Relaxed point defects in InGaO3 (R3m)

Each is one defect in a periodic cell, named by the atoms that it adds and removes. Nearby atoms may have rearranged, and its site needn't be the most stable one. Unless it was free, the lattice is the bulk crystal's, which may come from another functional.

O in place of one In atom (Ga16In15O49, charge -2, atomic moments summing to 0.9 μB), loosely relaxed in r2SCAN:
80
Lattice="6.6182 -3.821 -6.0688 0 7.642 -6.0688 6.6182 3.821 6.0688" pbc="T T T"
O 6.627 3.83 -9.052
Ga 5.005 2.844 -8.93
O 6.607 0.004 -7.154
O 3.309 5.691 -7.17
O 4.963 2.862 -7.053
O 8.288 2.864 -7.134
O 6.623 5.75 -7.134
O 9.991 5.79 -7.104
In 8.294 4.79 -6.076
In 4.997 -1.011 -6.043
In 3.289 1.904 -5.99
In 6.632 1.882 -6.03
In 9.917 1.894 -6.021
In 1.606 4.847 -6.037
In 4.944 4.8 -6.027
In 6.595 7.651 -6.04
O 12.103 7.536 -5.474
O 9.979 3.867 -5.058
O 8.336 6.721 -5.059
O 4.958 0.929 -5.028
O 8.268 0.912 -5.039
O 3.279 3.837 -5.027
O 6.634 3.832 -5.036
O 4.93 6.71 -5.041
O 6.64 -1.683 -4.925
O 1.846 6.595 -4.918
O 11.837 6.363 -4.81
O 3.338 1.931 -3.178
O 9.857 1.955 -3.238
O 6.634 7.571 -3.2
Ga 6.626 -1.898 -3.069
Ga 4.952 0.948 -3.051
Ga 8.256 0.959 -3.072
O 6.602 1.917 -3.128
Ga 6.615 3.824 -3.066
O 4.959 4.767 -3.132
O 8.272 4.781 -3.13
Ga 1.668 6.689 -3.066
Ga 4.962 6.679 -3.076
Ga 8.304 6.686 -3.051
O 9.996 7.604 -3.117
O 4.936 -0.951 -3.02
O 8.323 -0.942 -2.975
Ga 1.658 0.946 -2.997
Ga 3.291 3.824 -3.049
Ga 9.921 3.828 -3.038
O 1.632 4.749 -3.016
O 11.573 4.753 -2.992
O 3.349 7.688 -2.97
Ga 6.632 9.531 -3.023
Ga 9.927 9.539 -3.042
O 11.272 1.16 -1.236
O 6.628 9.297 -1.174
O 1.823 1.045 -1.15
O 4.97 0.967 -1.089
O 8.197 1.012 -1.112
O 3.33 3.831 -1.089
O 6.613 3.823 -1.109
O 9.885 3.842 -1.073
O 4.977 6.591 -1.115
O 8.298 6.669 -1.1
In 9.882 0.089 -0.107
In 5.015 8.516 -0.133
In 3.221 -0.001 -0.012
In 1.621 2.789 -0.016
In 4.944 2.854 -0.006
In 8.261 2.885 0.013
In 6.64 5.722 -0.004
O 4.975 4.765 1.042
O 3.324 1.919 1.079
O 6.61 1.923 1.055
O 9.887 1.916 1.067
O 8.245 4.763 1.077
O 6.614 7.584 1.073
Ga 3.349 1.938 3.029
O 4.993 2.881 3.014
O 8.274 2.853 3.006
Ga 4.954 4.787 3.004
O 6.614 5.708 3.02
Ga 6.611 7.61 3.037

Ga in place of one O atom (Ga17In16O47, charge +1), loosely relaxed in r2SCAN:
80
Lattice="6.6182 -3.821 -6.0688 0 7.642 -6.0688 6.6182 3.821 6.0688" pbc="T T T"
Ga 3.357 5.71 -9.11
Ga 9.881 5.709 -9.108
Ga 6.625 3.978 -8.054
O 6.619 0.04 -7.169
O 5.16 3.021 -7.179
O 8.083 3.02 -7.174
O 3.347 5.718 -7.128
O 9.893 5.718 -7.127
O 6.62 5.588 -6.903
In 6.619 1.859 -5.894
In 4.922 4.825 -5.767
In 8.316 4.826 -5.761
O 6.62 -1.891 -5.189
O 4.913 0.95 -5.055
O 8.326 0.951 -5.054
O 1.62 6.696 -5.08
O 11.618 6.695 -5.078
O 3.267 3.769 -5.036
O 9.972 3.769 -5.035
O 4.945 6.79 -4.985
O 8.294 6.792 -4.984
O 6.617 3.764 -4.93
Ga 6.622 -1.757 -3.331
O 4.955 4.787 -3.167
O 8.282 4.787 -3.17
Ga 1.728 6.53 -3.212
Ga 11.512 6.53 -3.207
O 4.975 -0.898 -3.07
O 8.266 -0.895 -3.07
O 3.309 1.891 -3.076
O 6.62 1.882 -3.126
O 9.931 1.892 -3.073
O 1.711 4.688 -3.066
O 11.527 4.688 -3.067
O 3.277 7.597 -3.054
O 9.962 7.598 -3.055
Ga 4.948 0.974 -3.036
Ga 8.292 0.976 -3.034
Ga 3.337 3.765 -3.039
Ga 6.618 3.806 -2.988
Ga 9.901 3.765 -3.038
Ga 4.969 6.712 -3.027
Ga 8.27 6.713 -3.028
O 6.619 7.645 -3.042
O 1.669 0.948 -1.135
O 11.57 0.947 -1.135
O 4.986 0.976 -1.08
O 8.253 0.976 -1.079
O 3.363 3.833 -1.095
O 6.62 3.822 -1.086
O 9.875 3.835 -1.094
O 4.958 6.655 -1.094
O 8.28 6.653 -1.095
O 6.619 9.549 -1.126
In 3.31 0.018 -0.053
In 9.927 0.018 -0.052
In 1.684 2.878 -0.102
In 11.555 2.878 -0.104
In 4.969 8.588 -0.07
In 8.27 8.588 -0.074
In 6.62 0.012 0
In 3.326 5.722 -0.013
In 6.619 5.726 0.03
In 9.912 5.723 -0.011
In 4.962 2.854 0.052
In 8.277 2.854 0.052
O 3.26 1.897 1.041
O 9.98 1.899 1.041
O 4.972 4.77 1.045
O 8.267 4.77 1.045
O 6.621 7.671 1.02
O 6.62 1.916 1.054
Ga 6.619 1.911 2.995
O 4.935 2.837 2.975
O 8.304 2.837 2.976
Ga 4.967 4.757 2.988
Ga 8.271 4.757 2.988
O 6.619 5.733 2.978
Ga 6.619 7.644 3.001
In 6.619 3.821 5.935

Ga in place of one O atom (Ga17In16O47, charge +3), loosely relaxed in r2SCAN:
80
Lattice="6.6182 -3.821 -6.0688 0 7.642 -6.0688 6.6182 3.821 6.0688" pbc="T T T"
Ga 6.599 3.842 -8.053
O 5.128 2.959 -7.219
O 8.092 2.97 -7.248
O 6.619 5.547 -7.199
O 6.618 0.027 -7.138
O 3.335 5.719 -7.124
O 9.903 5.72 -7.132
In 6.617 1.817 -5.839
In 4.887 4.823 -5.811
In 8.352 4.825 -5.83
O 6.619 -1.936 -5.065
O 11.607 6.699 -5.051
O 4.893 0.937 -5.035
O 8.344 0.94 -5.039
O 3.259 3.763 -5.032
O 6.626 3.813 -5.04
O 9.976 3.766 -5.038
O 1.626 6.703 -5.03
O 4.987 6.763 -5.028
O 8.253 6.76 -5.03
Ga 6.618 -1.661 -3.226
O 6.619 1.897 -3.193
O 4.959 4.78 -3.204
O 8.282 4.782 -3.195
Ga 1.893 6.55 -3.189
Ga 11.355 6.556 -3.211
O 4.949 -0.906 -3.055
O 8.288 -0.905 -3.057
O 3.298 1.9 -3.06
O 9.942 1.9 -3.073
O 1.693 4.726 -3.055
O 11.544 4.731 -3.058
O 3.371 7.636 -3.052
O 9.872 7.634 -3.053
O 6.621 7.658 -3.052
Ga 4.934 0.988 -3.035
Ga 8.304 0.989 -3.036
Ga 3.328 3.771 -3.035
Ga 6.622 3.817 -3.026
Ga 9.91 3.774 -3.037
Ga 5.015 6.697 -3.033
Ga 8.227 6.697 -3.034
O 1.661 0.953 -1.101
O 5 0.979 -1.095
O 8.24 0.981 -1.097
O 11.577 0.956 -1.103
O 3.356 3.842 -1.096
O 6.62 3.82 -1.114
O 9.886 3.837 -1.099
O 4.968 6.637 -1.094
O 8.272 6.642 -1.094
O 6.622 9.55 -1.1
In 3.321 0.026 -0.05
In 9.916 0.028 -0.055
In 1.687 2.863 -0.067
In 11.551 2.863 -0.063
In 4.982 8.573 -0.062
In 8.257 8.575 -0.053
In 6.62 0.045 0
In 4.974 2.866 0.035
In 8.268 2.867 0.037
In 3.365 5.698 0.024
In 6.622 5.722 0.034
In 9.884 5.703 0.008
O 3.287 1.901 1.045
O 9.952 1.899 1.047
O 6.618 7.666 1.044
O 6.621 1.927 1.058
O 4.994 4.759 1.061
O 8.256 4.763 1.059
Ga 3.312 1.915 3.02
Ga 6.62 1.921 3.007
Ga 9.927 1.913 3.025
O 4.958 2.859 3.004
O 8.283 2.859 3.004
Ga 4.976 4.768 3.009
Ga 8.265 4.768 3.007
O 6.621 5.74 3.005
Ga 6.618 7.637 3.016
In 6.619 3.819 5.966

Ga in place of one O atom (Ga17In16O47, charge +5), loosely relaxed in r2SCAN:
80
Lattice="6.6182 -3.821 -6.0688 0 7.642 -6.0688 6.6182 3.821 6.0688" pbc="T T T"
O 6.618 3.84 -9.114
O 6.618 -0.054 -7.224
O 3.188 5.796 -7.212
O 10.048 5.796 -7.212
O 5.027 2.821 -7.092
O 8.207 2.821 -7.092
O 6.618 5.576 -6.987
In 4.785 4.782 -6.387
In 8.451 4.782 -6.387
In 6.618 1.759 -6.13
In 1.645 4.819 -5.955
In 11.59 4.819 -5.955
In 3.353 1.893 -5.918
In 9.883 1.893 -5.919
O 6.618 -1.918 -5.147
O 5.059 6.63 -5.083
O 8.178 6.63 -5.084
O 5.005 0.856 -5.038
O 8.231 0.857 -5.038
O 3.418 3.906 -5.002
O 9.818 3.905 -5.002
O 1.653 6.741 -5.031
O 11.584 6.741 -5.031
Ga 6.618 5.932 -4.316
Ga 6.618 -1.934 -3.27
O 3.33 1.934 -3.162
O 9.906 1.934 -3.161
O 6.618 2.031 -3.237
O 5.257 4.865 -3.187
O 7.98 4.865 -3.187
Ga 4.951 0.96 -3.094
Ga 8.285 0.96 -3.094
Ga 3.33 3.826 -3.052
Ga 9.906 3.826 -3.052
O 1.678 4.783 -3.091
O 11.558 4.783 -3.091
Ga 1.614 6.665 -3.083
Ga 11.623 6.665 -3.083
Ga 6.618 9.506 -3.058
O 5.023 -0.977 -2.964
O 8.213 -0.976 -2.965
O 6.618 7.421 -3.011
O 3.261 7.642 -3.003
O 9.975 7.642 -3.002
Ga 4.822 6.742 -2.681
Ga 8.415 6.742 -2.681
Ga 6.618 3.719 -2.533
O 1.67 0.927 -1.153
O 11.566 0.926 -1.153
O 4.933 1.032 -1.141
O 8.303 1.032 -1.141
O 3.413 3.865 -1.126
O 9.824 3.865 -1.126
O 6.618 9.485 -1.131
O 4.934 6.675 -0.872
O 8.302 6.675 -0.872
O 6.619 3.795 -0.765
In 6.618 0.07 -0.356
In 1.68 2.836 -0.138
In 11.557 2.836 -0.139
In 3.3 0.014 -0.034
In 9.936 0.013 -0.034
In 4.941 2.825 0.222
In 8.296 2.825 0.222
In 6.618 5.742 0.266
O 3.224 1.867 1.041
O 10.013 1.866 1.041
O 6.619 1.707 1.071
O 4.914 4.769 1.096
O 8.323 4.769 1.096
O 6.618 7.707 1.088
O 4.975 2.833 2.858
O 8.262 2.833 2.858
O 6.618 5.729 2.909
Ga 3.297 1.944 2.972
Ga 9.939 1.944 2.972
Ga 4.958 4.771 3.013
Ga 8.278 4.771 3.014
Ga 6.618 7.641 3.008
In 6.618 3.806 5.982

Ga in place of one O atom (Ga17In16O47, charge -1), loosely relaxed in r2SCAN:
80
Lattice="6.6182 -3.821 -6.0688 0 7.642 -6.0688 6.6182 3.821 6.0688" pbc="T T T"
Ga 6.616 0.109 -9.086
Ga 3.337 5.708 -9.109
Ga 9.877 5.7 -9.103
Ga 6.631 3.702 -8.117
O 6.621 0.041 -7.108
O 6.621 5.5 -7.096
O 3.346 5.697 -7.145
O 9.886 5.694 -7.144
O 5.16 2.907 -6.886
O 8.12 2.898 -6.838
In 3.34 1.917 -6.084
In 9.907 1.912 -6.061
In 6.619 7.614 -6.08
In 4.931 4.779 -5.832
In 8.314 4.775 -5.816
In 6.628 1.865 -5.687
O 1.666 6.689 -5.181
O 11.572 6.692 -5.191
O 6.615 -1.955 -5.095
O 4.89 0.888 -4.971
O 8.353 0.866 -4.958
O 3.242 3.792 -4.999
O 10.018 3.801 -4.985
O 4.973 6.726 -5.019
O 8.264 6.728 -5.019
O 6.614 3.887 -4.833
Ga 1.768 6.727 -3.295
Ga 11.464 6.774 -3.309
Ga 6.58 -1.841 -3.195
O 6.62 1.891 -3.135
O 4.934 4.779 -3.076
O 8.305 4.779 -3.083
O 3.417 7.616 -3.061
O 6.614 7.638 -3.057
O 9.804 7.628 -3.058
O 4.955 -0.906 -3.023
O 8.239 -0.939 -3.017
Ga 8.305 0.95 -3.007
Ga 4.931 0.972 -3.013
O 3.301 1.924 -3.034
O 9.933 1.924 -3.036
Ga 3.287 3.815 -3.007
Ga 9.965 3.825 -3.011
O 1.705 4.813 -3.046
O 11.545 4.85 -3.038
Ga 5.006 6.674 -3.012
Ga 8.222 6.673 -3.016
Ga 6.62 3.828 -2.937
O 1.661 0.962 -1.136
O 4.998 0.984 -1.068
O 8.238 0.98 -1.069
O 11.578 0.964 -1.137
O 3.331 3.826 -1.053
O 9.911 3.83 -1.06
O 4.98 6.642 -1.057
O 8.259 6.642 -1.061
O 6.621 9.53 -1.147
O 6.62 3.814 -1.037
In 3.334 0.003 -0.084
In 9.903 0.003 -0.091
In 1.659 2.859 -0.05
In 11.579 2.864 -0.054
In 4.969 8.573 -0.069
In 8.273 8.572 -0.064
In 4.949 2.864 0.077
In 8.287 2.866 0.073
In 6.621 5.749 0.09
O 3.261 1.872 1.047
O 9.973 1.876 1.041
O 6.619 1.897 1.055
O 4.961 4.782 1.061
O 8.287 4.786 1.058
O 6.62 7.712 1.054
Ga 6.614 1.915 2.99
O 4.932 2.857 2.972
O 8.293 2.862 2.967
Ga 4.969 4.79 2.997
Ga 8.264 4.792 2.995
O 6.618 5.794 2.971
In 6.62 3.813 5.916

Ga in place of one O atom (Ga17In16O47, charge +2, atomic moments summing to 0.7 μB), loosely relaxed in r2SCAN:
80
Lattice="6.6182 -3.821 -6.0688 0 7.642 -6.0688 6.6182 3.821 6.0688" pbc="T T T"
Ga 3.338 5.726 -9.11
Ga 9.902 5.726 -9.11
Ga 6.619 3.938 -8.047
O 6.619 0.038 -7.163
O 5.15 2.997 -7.221
O 8.088 2.996 -7.225
O 3.34 5.721 -7.123
O 9.898 5.721 -7.123
O 6.618 5.569 -7.008
In 6.62 1.842 -5.883
In 4.914 4.826 -5.785
In 8.325 4.826 -5.785
O 6.62 -1.902 -5.156
O 1.622 6.702 -5.051
O 11.616 6.701 -5.052
O 4.908 0.944 -5.05
O 8.332 0.946 -5.05
O 3.269 3.765 -5.037
O 6.62 3.773 -4.972
O 9.969 3.765 -5.037
O 4.967 6.78 -5.001
O 8.273 6.781 -5
Ga 6.622 -1.73 -3.309
O 4.959 4.784 -3.183
O 8.279 4.784 -3.184
Ga 1.819 6.543 -3.198
Ga 11.423 6.542 -3.197
O 4.974 -0.906 -3.061
O 8.268 -0.903 -3.061
O 3.305 1.892 -3.075
O 6.619 1.884 -3.149
O 9.935 1.893 -3.073
O 1.707 4.707 -3.068
O 11.532 4.705 -3.068
O 3.329 7.621 -3.055
O 9.911 7.621 -3.054
Ga 4.944 0.976 -3.035
Ga 8.296 0.978 -3.034
Ga 3.335 3.767 -3.038
Ga 6.619 3.804 -3.001
Ga 9.903 3.768 -3.038
Ga 4.994 6.706 -3.027
Ga 8.245 6.707 -3.027
O 6.619 7.654 -3.037
O 1.667 0.948 -1.122
O 11.571 0.948 -1.122
O 4.987 0.976 -1.086
O 8.252 0.976 -1.085
O 3.361 3.836 -1.098
O 6.62 3.818 -1.095
O 9.878 3.836 -1.097
O 4.962 6.648 -1.09
O 8.277 6.648 -1.09
O 6.619 9.552 -1.112
In 1.686 2.873 -0.096
In 11.553 2.872 -0.097
In 4.973 8.585 -0.062
In 8.265 8.585 -0.063
In 3.315 0.022 -0.047
In 6.62 0.021 -0.009
In 9.924 0.022 -0.046
In 4.968 2.856 0.046
In 8.271 2.857 0.047
In 3.343 5.71 0.005
In 6.619 5.723 0.031
In 9.895 5.71 0.006
O 3.27 1.903 1.043
O 9.97 1.903 1.044
O 6.62 7.668 1.03
O 6.62 1.915 1.055
O 4.98 4.764 1.052
O 8.259 4.764 1.053
Ga 6.619 1.917 3
O 4.944 2.845 2.988
O 8.295 2.845 2.988
Ga 4.972 4.761 2.997
Ga 8.266 4.761 2.997
O 6.619 5.737 2.99
Ga 6.619 7.643 3.003
In 6.619 3.82 5.95

Ga in place of one O atom (Ga17In16O47, charge +4, atomic moments summing to 0.7 μB), loosely relaxed in r2SCAN:
80
Lattice="6.6182 -3.821 -6.0688 0 7.642 -6.0688 6.6182 3.821 6.0688" pbc="T T T"
O 6.618 3.821 -9.159
O 6.618 -0.045 -7.211
O 6.618 5.696 -7.228
O 3.232 5.77 -7.207
O 10.004 5.77 -7.207
O 5.02 2.827 -7.132
O 8.216 2.826 -7.133
In 4.864 4.781 -6.376
In 8.372 4.781 -6.377
In 6.618 1.795 -6.136
In 1.664 4.807 -5.96
In 11.572 4.807 -5.96
In 3.35 1.908 -5.938
In 9.887 1.908 -5.939
O 6.618 -1.913 -5.108
O 5.081 6.618 -5.085
O 8.156 6.618 -5.086
O 5.01 0.902 -5.043
O 8.227 0.903 -5.043
O 3.438 3.902 -5.005
O 9.798 3.902 -5.005
O 1.666 6.729 -5.044
O 11.57 6.729 -5.044
Ga 6.619 5.709 -4.379
Ga 6.618 -1.91 -3.2
O 6.618 2.02 -3.202
Ga 4.946 0.967 -3.091
Ga 8.29 0.967 -3.091
O 3.326 1.942 -3.137
O 9.91 1.942 -3.136
O 1.685 4.776 -3.102
O 5.197 4.839 -3.09
O 8.04 4.84 -3.089
O 11.551 4.776 -3.102
Ga 1.624 6.664 -3.094
Ga 11.613 6.664 -3.094
O 6.619 7.405 -3.051
O 4.977 -0.946 -3.045
O 8.26 -0.946 -3.045
Ga 1.663 0.954 -3.04
Ga 11.573 0.954 -3.04
Ga 3.345 3.833 -3.041
Ga 9.891 3.834 -3.04
O 3.284 7.631 -3.03
O 9.953 7.631 -3.029
Ga 6.618 9.501 -3.044
Ga 4.858 6.743 -2.714
Ga 8.379 6.743 -2.712
Ga 6.619 3.711 -2.519
O 1.664 0.931 -1.136
O 11.571 0.931 -1.136
O 4.94 1.031 -1.131
O 8.296 1.031 -1.131
O 3.387 3.859 -1.101
O 9.849 3.859 -1.1
O 6.618 9.481 -1.122
O 4.941 6.683 -0.887
O 8.295 6.684 -0.886
O 6.619 3.798 -0.749
In 6.618 0.08 -0.293
In 1.673 2.842 -0.094
In 11.563 2.842 -0.095
In 3.314 0.001 -0.043
In 9.922 0 -0.043
In 4.933 2.836 0.22
In 8.304 2.835 0.22
In 6.618 5.751 0.271
O 3.242 1.852 1.038
O 9.995 1.852 1.038
O 6.618 1.741 1.088
O 4.907 4.779 1.106
O 8.329 4.778 1.106
O 6.618 7.712 1.091
O 4.973 2.836 2.885
O 8.263 2.836 2.885
O 6.618 5.731 2.917
Ga 3.303 1.933 2.977
Ga 9.934 1.933 2.977
Ga 6.618 7.644 3.017
In 6.618 3.807 6.007

In in place of one O atom (Ga16In17O47, charge +1), loosely relaxed in r2SCAN:
80
Lattice="6.6182 -3.821 -6.0688 0 7.642 -6.0688 6.6182 3.821 6.0688" pbc="T T T"
Ga 3.358 5.722 -9.088
Ga 9.885 5.733 -9.096
In 6.595 3.963 -8.177
O 6.616 0.048 -7.177
O 5.032 2.936 -7.071
O 8.19 2.929 -7.149
O 3.347 5.719 -7.108
O 9.881 5.719 -7.121
O 6.61 5.637 -6.818
In 3.304 1.907 -6.047
In 9.933 1.905 -6.047
In 6.618 7.654 -6.039
In 6.61 1.841 -5.884
In 8.314 4.825 -5.751
In 4.921 4.816 -5.729
O 6.619 -1.862 -5.222
O 11.595 6.681 -5.083
O 4.92 0.921 -5.014
O 8.311 0.937 -5.027
O 3.254 3.784 -4.992
O 9.968 3.783 -5.009
O 1.626 6.69 -5.04
O 4.931 6.791 -4.953
O 8.308 6.792 -4.955
O 6.633 3.742 -4.916
Ga 6.636 -1.648 -3.391
Ga 1.866 6.475 -3.189
Ga 11.405 6.472 -3.224
O 6.615 1.89 -3.08
O 9.931 1.893 -3.059
O 4.969 4.787 -3.145
O 8.269 4.794 -3.137
O 4.971 -0.88 -3.026
O 8.284 -0.857 -3.033
Ga 4.946 0.985 -3.002
Ga 8.289 1.001 -3.003
O 3.307 1.888 -3.047
Ga 3.359 3.754 -3.013
Ga 6.622 3.805 -2.958
Ga 9.87 3.757 -3.015
O 1.722 4.657 -3.04
O 11.504 4.65 -3.042
Ga 4.993 6.714 -3.005
Ga 8.257 6.718 -3.002
O 3.322 7.621 -3.029
O 9.935 7.61 -3.025
O 6.623 7.656 -3.02
O 1.669 0.936 -1.117
O 11.567 0.943 -1.123
O 3.38 3.834 -1.073
O 6.619 3.823 -1.053
O 9.854 3.831 -1.071
O 4.965 6.649 -1.073
O 8.271 6.656 -1.067
O 6.623 9.556 -1.105
O 4.98 0.986 -1.046
O 8.252 0.993 -1.047
In 1.692 2.888 -0.123
In 11.541 2.886 -0.119
In 4.961 8.582 -0.073
In 8.272 8.587 -0.054
In 3.313 0.02 -0.031
In 9.918 0.024 -0.043
In 4.964 2.855 0.084
In 8.278 2.856 0.091
In 6.621 5.729 0.05
O 6.613 7.682 1.04
O 3.245 1.904 1.063
O 6.619 1.913 1.079
O 9.994 1.897 1.068
O 4.968 4.777 1.064
O 8.271 4.778 1.068
Ga 6.622 1.918 3.013
O 4.942 2.842 2.99
O 8.304 2.839 2.987
Ga 4.969 4.76 3.004
Ga 8.27 4.756 3.007
O 6.621 5.731 2.996
Ga 6.614 7.642 3.004
In 6.616 3.82 5.964

In in place of one O atom (Ga16In17O47, charge +3), loosely relaxed in r2SCAN:
80
Lattice="6.6182 -3.821 -6.0688 0 7.642 -6.0688 6.6182 3.821 6.0688" pbc="T T T"
In 6.619 3.807 -12.062
O 6.618 3.823 -9.174
Ga 3.363 5.681 -9.055
Ga 9.874 5.681 -9.055
O 6.618 -0.018 -7.199
O 4.954 2.831 -7.209
O 8.282 2.831 -7.209
O 3.255 5.747 -7.16
O 9.981 5.746 -7.16
O 6.618 5.755 -7.188
In 6.618 1.865 -6.185
In 4.923 4.777 -6.234
In 8.314 4.777 -6.235
In 3.325 1.93 -6.095
In 9.912 1.93 -6.095
In 3.307 7.617 -6.07
In 9.93 7.617 -6.07
In 1.664 4.755 -6.009
In 11.573 4.755 -6.009
In 6.619 7.564 -5.957
O 6.618 3.837 -5.309
O 6.619 -1.885 -5.029
O 4.976 0.939 -5.05
O 8.261 0.94 -5.049
O 3.381 3.823 -5.018
O 9.855 3.823 -5.018
O 4.933 6.636 -5.028
O 8.304 6.635 -5.028
O 1.662 6.66 -5.018
O 11.575 6.66 -5.018
Ga 6.619 3.984 -3.553
O 6.618 2.007 -3.213
Ga 6.618 -1.901 -3.076
Ga 4.913 0.925 -3.122
Ga 8.323 0.925 -3.122
O 1.687 4.734 -3.08
O 11.55 4.735 -3.08
Ga 1.656 6.658 -3.079
Ga 11.58 6.658 -3.079
O 6.619 7.628 -3.129
O 4.964 -0.936 -3
O 8.273 -0.936 -2.999
Ga 1.65 1.001 -2.984
Ga 11.587 1 -2.984
O 3.319 1.904 -3.046
O 9.918 1.904 -3.046
Ga 3.339 3.802 -3.02
Ga 9.898 3.802 -3.02
O 5.039 4.747 -2.999
O 8.199 4.747 -3
Ga 4.961 6.688 -3.032
Ga 8.276 6.688 -3.032
O 3.317 7.611 -3.036
O 9.919 7.611 -3.036
Ga 6.618 9.532 -2.963
In 6.618 2.714 -1.256
O 1.66 0.907 -1.077
O 11.576 0.906 -1.077
O 5.086 1.089 -1.069
O 8.151 1.09 -1.069
O 4.988 6.678 -1.074
O 8.248 6.678 -1.075
O 6.618 9.559 -1.081
O 3.357 3.787 -1.008
O 9.879 3.786 -1.009
In 1.619 2.856 -0.064
In 11.618 2.856 -0.065
In 6.618 5.771 0.032
In 4.729 2.898 0.558
In 8.508 2.898 0.558
O 3.117 1.795 1.124
O 10.119 1.795 1.124
O 6.619 1.905 1.098
O 4.974 4.889 1.095
O 8.263 4.889 1.095
O 6.619 7.652 1.058
O 4.917 2.865 2.866
O 8.319 2.866 2.866
O 6.618 5.736 3.03
Ga 6.618 7.642 2.997

In in place of one O atom (Ga16In17O47, charge +5), loosely relaxed in r2SCAN:
80
Lattice="6.6182 -3.821 -6.0688 0 7.642 -6.0688 6.6182 3.821 6.0688" pbc="T T T"
O 6.618 3.915 -9.019
O 6.618 -0.019 -7.248
O 3.152 5.875 -7.207
O 10.083 5.876 -7.207
O 5.067 2.715 -7.113
O 8.17 2.716 -7.113
In 4.687 4.682 -6.613
In 8.55 4.682 -6.613
O 6.619 5.493 -6.535
In 6.618 1.716 -6.04
In 3.34 1.872 -5.953
In 9.896 1.872 -5.953
In 1.638 4.811 -5.951
In 11.598 4.811 -5.952
O 6.618 -1.908 -5.257
O 3.436 3.892 -5.069
O 9.801 3.892 -5.069
O 4.979 0.812 -5.009
O 8.258 0.812 -5.01
O 1.601 6.747 -5.024
O 11.635 6.747 -5.024
O 4.875 6.79 -4.865
O 8.361 6.79 -4.865
In 6.618 5.647 -4.426
Ga 6.618 -1.917 -3.439
O 3.344 1.931 -3.159
O 9.892 1.931 -3.158
O 6.618 1.98 -3.247
O 1.698 4.759 -3.154
O 11.539 4.759 -3.153
Ga 3.337 -1.829 -3.102
Ga 9.899 -1.829 -3.102
Ga 4.954 0.94 -3.064
Ga 8.281 0.94 -3.064
Ga 3.377 3.824 -3.078
Ga 9.859 3.824 -3.078
O 5.185 4.734 -3.101
O 8.052 4.735 -3.1
Ga 1.582 6.647 -3.105
Ga 11.654 6.647 -3.105
O 6.618 7.503 -2.978
Ga 6.618 9.494 -3.036
O 5.079 -1.01 -2.891
O 8.157 -1.011 -2.892
O 3.137 7.725 -2.875
O 10.099 7.725 -2.875
Ga 4.795 6.84 -2.828
Ga 8.441 6.84 -2.828
Ga 6.619 3.638 -2.491
O 1.698 0.92 -1.165
O 11.538 0.92 -1.165
O 4.944 1.019 -1.109
O 8.292 1.019 -1.109
O 3.405 3.848 -1.123
O 9.831 3.848 -1.123
O 6.617 9.51 -1.117
O 4.901 6.69 -0.98
O 8.335 6.691 -0.98
O 6.618 3.762 -0.731
In 6.618 0.133 -0.228
In 1.69 2.85 -0.22
In 11.546 2.85 -0.22
In 3.285 0.034 0.025
In 9.951 0.034 0.025
In 6.618 5.768 0.11
In 4.924 2.853 0.261
In 8.312 2.852 0.261
O 6.618 1.771 1.095
O 3.191 1.909 1.053
O 10.046 1.909 1.053
O 4.945 4.825 1.076
O 8.291 4.824 1.076
O 6.618 7.669 1.055
O 4.97 2.851 2.841
O 8.266 2.851 2.841
Ga 4.957 4.787 2.996
Ga 8.279 4.787 2.996
O 6.618 5.727 2.968
Ga 6.618 7.627 2.984
In 6.618 3.806 5.904

In in place of one O atom (Ga16In17O47, charge -1), loosely relaxed in r2SCAN:
80
Lattice="6.6182 -3.821 -6.0688 0 7.642 -6.0688 6.6182 3.821 6.0688" pbc="T T T"
Ga 6.617 0.105 -9.114
Ga 3.348 5.701 -9.131
In 6.587 3.732 -8.277
O 3.359 5.692 -7.174
O 9.883 5.691 -7.19
O 6.62 0.05 -7.147
O 6.614 5.63 -7.027
O 5.088 2.884 -6.83
O 8.186 2.864 -6.84
In 3.335 1.913 -6.074
In 6.622 7.612 -6.072
In 9.915 1.911 -6.049
In 8.317 4.777 -5.866
In 4.933 4.782 -5.826
In 6.631 1.867 -5.726
O 11.544 6.672 -5.258
O 1.687 6.677 -5.228
O 6.623 -1.918 -5.144
O 4.906 0.871 -4.979
O 8.337 0.855 -4.974
O 3.228 3.806 -5.001
O 10.02 3.821 -5
O 4.952 6.731 -5.02
O 8.292 6.72 -5.028
O 6.638 3.88 -4.86
Ga 11.347 6.682 -3.399
Ga 6.615 -1.712 -3.259
Ga 1.862 6.669 -3.347
O 3.301 1.915 -3.052
O 6.62 1.898 -3.14
O 9.939 1.918 -3.067
O 1.721 4.781 -3.054
O 4.948 4.765 -3.102
O 8.297 4.769 -3.077
O 3.454 7.62 -3.069
O 6.616 7.638 -3.076
O 9.764 7.627 -3.067
Ga 3.27 9.521 -3.074
O 4.951 -0.888 -3.034
O 8.28 -0.896 -3.024
Ga 4.932 0.981 -3.026
Ga 8.308 0.977 -3.026
Ga 3.303 3.797 -3.023
Ga 9.94 3.804 -3.026
O 11.518 4.801 -3.047
Ga 5.025 6.659 -3.032
Ga 8.203 6.657 -3.034
Ga 6.625 3.823 -2.95
O 1.656 0.959 -1.157
O 11.585 0.964 -1.159
O 6.625 9.535 -1.166
O 5.004 0.995 -1.08
O 8.235 1.002 -1.085
O 3.352 3.822 -1.068
O 9.897 3.819 -1.069
O 4.994 6.623 -1.078
O 8.248 6.631 -1.073
O 6.62 3.813 -1.045
In 3.344 0.001 -0.125
In 9.889 0.006 -0.145
In 1.667 2.87 -0.102
In 11.576 2.872 -0.09
In 4.963 8.556 -0.124
In 8.28 8.563 -0.103
In 4.956 2.86 0.065
In 8.291 2.864 0.071
In 6.625 5.749 0.08
O 3.255 1.869 1.023
O 6.623 1.893 1.046
O 9.989 1.863 1.024
O 4.965 4.779 1.05
O 8.287 4.784 1.048
O 6.615 7.723 1.033
O 4.94 2.856 2.947
O 8.301 2.859 2.943
O 6.622 5.792 2.947
Ga 6.621 1.916 2.979
Ga 4.978 4.786 2.983
Ga 8.264 4.787 2.981
In 6.623 3.816 5.922
